Relaxed structures: I41/a CaWO4(112) on P-1 Ca2V2O7(101)

1 cell of CaWO4(112) on 1 of Ca2V2O7(101), with [11-1] along [010]; the film is strained by +3.6% and −3.1% in the plane and +0.1% along its normal. The learned potential PET-MAD placed the film on the substrate, for up to three pairs of terminations. DFT then relaxed up to 6 Å on each side of the interface, with the rest of the substrate held and the rest of the film rigid, and the same atoms of each slab alone.

The interface (28 Ca, 104 O, 16 V and 12 W atoms), relaxed in r2SCAN+rVV10:
160
Lattice="6.9153 0 0 -0.3245 7.2178 0 0 0 57.6" pbc="T T F"
O 3.728 1.116 7.296
Ca 5.85 1.218 8.061
O 1.129 1.813 8.318
V 2.56 0.858 8.469
O 1.918 6.483 8.719
O 5.548 6.729 9.422
O 5.535 2.959 9.492
O 3.378 1.235 10.083
Ca 0.791 3.172 10.302
O 3.06 3.957 10.345
V 4.203 2.744 10.525
V 6.239 6.677 10.938
Ca 2.722 6.163 11.026
O 0.404 5.375 11.078
O 0.493 0.954 11.314
O 4.929 6.436 12.042
O 4.763 2.652 12.109
O 0.947 3.08 12.607
O 2.596 0.37 12.813
O 2.957 4.828 13.123
V 1.275 1.339 13.162
Ca 5.305 4.503 13.395
Ca 4.665 0.888 13.732
O 0.077 0.565 14.001
V 1.782 4.042 13.969
O 0.448 5.014 14.295
O 2.114 2.294 14.519
O 5.176 2.798 15.049
O 4.694 6.179 15.136
O 2.569 4.405 15.797
Ca -0.027 6.465 16.018
O 2.287 7.167 16.07
V 3.383 5.882 16.228
V 5.782 2.761 16.642
O -0.038 1.477 16.799
Ca 2.276 2.178 16.852
O 6.596 4.239 17.072
O 4.471 2.465 17.734
O 3.988 5.846 17.82
O 0.135 6.349 18.35
O 1.801 3.63 18.574
O 2.496 0.86 18.868
V 0.468 4.602 18.9
Ca 4.824 0.537 19.137
Ca 3.86 4.141 19.475
V 1.3 0.076 19.712
O 6.187 3.818 19.744
O -0.033 1.048 20.038
O 1.308 5.546 20.262
O 4.371 6.051 20.792
O 4.213 2.213 20.878
O 2.087 0.44 21.54
Ca 6.407 2.5 21.76
O 1.806 3.201 21.812
V 2.901 1.917 21.97
V 4.976 6.014 22.384
O 6.072 4.729 22.542
Ca 1.47 5.431 22.594
O 6.114 0.273 22.815
O 3.665 5.717 23.476
O 3.507 1.88 23.563
O 6.569 2.384 24.093
O 0.995 6.882 24.317
V -0.014 0.637 24.643
O 1.691 4.113 24.611
Ca 4.018 3.79 24.88
Ca 3.369 0.125 25.221
V 0.495 3.34 25.454
O 5.393 7.063 25.478
O 6.077 4.308 25.769
O 0.815 1.588 26.012
O 3.999 2.056 26.451
O 3.45 5.398 26.601
O 1.221 3.7 27.3
Ca 5.649 5.755 27.485
O 1.107 6.526 27.529
V 2.126 5.168 27.708
V 4.463 1.95 28.063
O 5.579 0.709 28.244
Ca 0.908 1.455 28.314
O 5.292 3.431 28.658
O 3.058 1.726 28.971
O 2.773 5.003 29.227
O 6.523 5.59 29.694
V 6.133 4.075 30.15
O 0.602 3.149 30.554
Ca 2.928 3.233 30.672
O 4.315 1.356 31.446
O 5.038 4.106 31.453
O 1.433 1.106 32.307
O 5.773 6.686 32.578
O 1.494 5.393 32.654
Ca 0.601 3.248 33.112
W 0.521 6.858 33.11
W 4.13 1.585 33.153
O 3.055 3.06 33.174
Ca 4.05 5.262 33.229
O 3.513 0.065 33.91
O 5.72 2.013 33.859
O 6.146 4.781 34.43
O 0.492 7.205 34.895
O 3.272 4.785 35.41
O 1.071 3.03 35.47
O 3.747 1.963 35.863
Ca 6.266 1.564 36.171
W 2.662 3.336 36.234
W 6.165 5.202 36.169
Ca 2.557 6.966 36.194
O 5.066 6.593 36.404
O 0.852 5.48 36.934
O 5.526 3.755 36.99
O 1.513 1.307 37.474
O 2.714 3.725 37.99
O 5.582 1.207 38.479
O 3.015 6.701 38.56
O 5.748 5.635 39.037
W 1.52 1.65 39.244
Ca 4.852 3.411 39.274
Ca 1.292 5.233 39.282
W 4.624 6.991 39.313
O 0.401 3.008 39.524
O 3.129 1.941 39.995
O 0.891 0.218 40.083
O 3.431 4.916 40.565
O 4.957 0.116 41.082
O 0.584 4.816 41.57
O 5.257 3.092 41.651
O 1.075 2.026 42.128
W 3.438 5.259 42.335
Ca 3.535 1.624 42.373
W -0.048 3.382 42.404
Ca -0.145 7.02 42.365
O 2.319 6.617 42.615
O 5.047 5.55 43.086
O 2.809 3.827 43.174
O 5.673 1.307 43.656
O -0.04 3.725 44.173
O 2.838 1.266 44.661
O 0.299 6.762 44.734
O 3.011 5.661 45.279
W 5.684 1.709 45.403
Ca 2.134 3.471 45.511
Ca 5.507 5.272 45.482
W 1.897 7.042 45.508
O 4.582 3.071 45.711
O 5.127 0.245 46.24
O 0.341 2.062 46.185
O 0.72 5.089 46.792
O 2.242 0.313 47.232
O 4.851 4.927 47.777
O 2.579 3.049 47.904
Ca 4.146 6.986 48.423
Ca 0.656 1.828 48.463
O 5.211 1.956 48.475
W 4.19 3.452 48.61
W 0.701 5.44 48.58
O 6.543 6.846 48.973
O 2.315 5.802 49.205
O 0.171 3.949 49.358
O 3.983 3.735 50.283

The strained slab of I41/a CaWO4(112) alone (12 Ca, 48 O and 12 W atoms), relaxed in r2SCAN+rVV10:
72
Lattice="6.9153 0 0 -0.3245 7.2178 0 0 0 32" pbc="T T F"
O 4.348 1.321 6.562
O 1.259 1.067 7.487
O 5.681 6.466 7.631
O 1.454 5.403 7.862
W 4.141 1.579 8.24
W 0.379 6.804 8.267
O 3.115 3.07 8.385
Ca 0.759 3.201 8.36
Ca 3.854 5.263 8.391
O 5.756 1.982 8.934
O 3.482 0.094 9.059
O 6.106 4.734 9.588
O 0.363 7.156 10.052
O 1.073 2.986 10.643
O 3.228 4.794 10.587
O 3.754 1.961 11.097
Ca 6.204 1.571 11.326
W 6.124 5.213 11.317
W 2.655 3.329 11.418
Ca 2.511 6.978 11.353
O 5.012 6.593 11.567
O 0.811 5.48 12.089
O 5.495 3.773 12.16
O 1.469 1.311 12.65
O 2.671 3.729 13.166
O 5.538 1.211 13.655
O 2.971 6.705 13.736
O 5.704 5.639 14.213
W 1.476 1.654 14.42
Ca 4.808 3.415 14.45
Ca 1.249 5.237 14.458
W 4.581 6.995 14.488
O 0.357 3.012 14.7
O 3.085 1.945 15.171
O 0.847 0.222 15.258
O 3.387 4.92 15.741
O 4.913 0.12 16.257
O 0.541 4.82 16.746
O 5.214 3.096 16.827
O 1.031 2.03 17.304
Ca 3.491 1.628 17.549
W 3.394 5.263 17.511
Ca -0.189 7.024 17.541
W -0.092 3.386 17.579
O 2.275 6.621 17.791
O 2.765 3.831 18.349
O 5.003 5.554 18.262
O 5.63 1.311 18.832
O -0.084 3.729 19.348
O 2.794 1.27 19.837
O 0.255 6.766 19.91
O 2.968 5.665 20.455
W 5.641 1.713 20.579
Ca 2.091 3.475 20.686
Ca 5.464 5.276 20.658
W 1.854 7.046 20.684
O 4.538 3.075 20.886
O 5.083 0.249 21.415
O 0.297 2.066 21.361
O 0.676 5.093 21.968
O 2.198 0.317 22.408
O 4.807 4.931 22.953
O 2.536 3.053 23.08
Ca 0.612 1.832 23.639
Ca 4.103 6.99 23.599
O 5.167 1.96 23.651
W 4.146 3.456 23.785
W 0.657 5.444 23.756
O 6.499 6.85 24.148
O 2.271 5.806 24.381
O 0.128 3.953 24.534
O 3.939 3.74 25.459
